Relaxed structures from a DFT study of NH3 adsorbed on Al/Ni-terminated NiAl(110)

They can include metastable forms and reference structures, such as a clean host or a free molecule. Learned potentials proposed many of the starting structures, and made any amorphous part.

A slab (Al32H3NNi32), relaxed in rev-vdW-DF2 with the first 32 atoms held:
68
Lattice="9.9787 0 0 -3.3262 9.408 0 0 0 22.5" pbc="T T F"
Ni 0 0 6
Al 2.495 0 6
Ni 4.989 0 6
Al 7.484 0 6
Al -0.832 2.352 6
Ni 1.663 2.352 6
Al 4.158 2.352 6
Ni 6.652 2.352 6
Ni -1.663 4.704 6
Al 0.832 4.704 6
Ni 3.326 4.704 6
Al 5.821 4.704 6
Al -2.495 7.056 6
Ni 0 7.056 6
Al 2.495 7.056 6
Ni 4.989 7.056 6
Al 0.832 1.176 8.037
Ni 3.326 1.176 8.037
Al 5.821 1.176 8.037
Ni 8.316 1.176 8.037
Ni 0 3.528 8.037
Al 2.495 3.528 8.037
Ni 4.989 3.528 8.037
Al 7.484 3.528 8.037
Al -0.832 5.88 8.037
Ni 1.663 5.88 8.037
Al 4.158 5.88 8.037
Ni 6.653 5.88 8.037
Ni -1.663 8.232 8.037
Al 0.832 8.232 8.037
Ni 3.326 8.232 8.037
Al 5.821 8.232 8.037
Ni 0.001 0.002 10.024
Ni 4.989 0.003 10.024
Al 7.489 0.003 10.048
Ni 6.653 2.35 10.025
Ni 1.662 2.35 10.024
Al 4.154 2.35 10.049
Ni -1.661 4.705 10.025
Al 0.83 4.699 10.048
Al -2.494 7.061 10.05
Ni -0.003 7.055 10.024
Al 9.146 2.353 10.058
Ni 3.337 4.721 10.059
Al 5.823 4.702 10.061
Ni 4.978 7.04 10.059
Al 2.492 7.058 10.062
Al -0.83 9.407 10.057
Ni 3.328 1.17 11.98
Ni 8.314 1.18 11.981
Ni -0.004 3.528 11.981
Ni 4.986 3.515 11.964
Ni 1.648 5.87 11.963
Ni 6.663 5.887 11.964
Ni -1.657 8.233 11.98
Ni 3.33 8.25 11.963
Al 2.488 3.516 12.133
Al 5.83 8.242 12.133
Al 0.832 1.176 12.153
Al 5.82 1.177 12.155
Al 7.477 3.533 12.158
Al -0.833 5.88 12.155
Al 0.84 8.226 12.157
Al 4.157 5.881 12.326
N 4.131 5.894 14.417
H 4.89 5.314 14.795
H 3.234 5.531 14.762
H 4.241 6.853 14.769

A slab (Al32H3NNi32), relaxed in rev-vdW-DF2 with the first 32 atoms held:
68
Lattice="9.9787 0 0 -3.3262 9.408 0 0 0 22.5" pbc="T T F"
Ni 0 0 6
Al 2.495 0 6
Ni 4.989 0 6
Al 7.484 0 6
Al -0.832 2.352 6
Ni 1.663 2.352 6
Al 4.158 2.352 6
Ni 6.652 2.352 6
Ni -1.663 4.704 6
Al 0.832 4.704 6
Ni 3.326 4.704 6
Al 5.821 4.704 6
Al -2.495 7.056 6
Ni 0 7.056 6
Al 2.495 7.056 6
Ni 4.989 7.056 6
Al 0.832 1.176 8.037
Ni 3.326 1.176 8.037
Al 5.821 1.176 8.037
Ni 8.316 1.176 8.037
Ni 0 3.528 8.037
Al 2.495 3.528 8.037
Ni 4.989 3.528 8.037
Al 7.484 3.528 8.037
Al -0.832 5.88 8.037
Ni 1.663 5.88 8.037
Al 4.158 5.88 8.037
Ni 6.653 5.88 8.037
Ni -1.663 8.232 8.037
Al 0.832 8.232 8.037
Ni 3.326 8.232 8.037
Al 5.821 8.232 8.037
Ni 4.983 0.004 10.033
Ni 6.655 2.341 10.018
Ni 3.326 4.716 10.017
Ni 0.011 7.057 10.018
Al 2.5 7.063 10.05
Ni 4.995 7.052 10.032
Ni 6.641 9.404 10.016
Al 2.493 -0.001 10.053
Al -0.815 2.373 10.109
Ni 1.657 2.357 10.054
Al 4.158 2.353 10.053
Ni -1.655 4.698 10.053
Al 0.817 4.681 10.108
Al 5.823 4.703 10.053
Al -2.493 7.055 10.053
Al 4.153 9.402 10.051
Ni 8.29 1.139 11.977
Ni 3.317 1.181 11.986
Ni 4.993 3.528 11.98
Ni 1.691 5.918 11.974
Ni 6.662 5.872 11.985
Ni -1.663 8.229 11.98
Ni 3.326 8.232 11.988
Al 0.826 1.131 12.1
Al 2.537 3.546 12.102
Al 7.45 3.51 12.104
Al -0.827 5.918 12.105
Al 5.811 1.175 12.164
Ni 0.008 3.525 12.208
Al 4.168 5.881 12.165
Al 0.829 8.24 12.165
Al 5.823 8.221 12.164
N 0.057 3.536 14.331
H 0.644 2.785 14.71
H -0.879 3.416 14.733
H 0.437 4.425 14.672
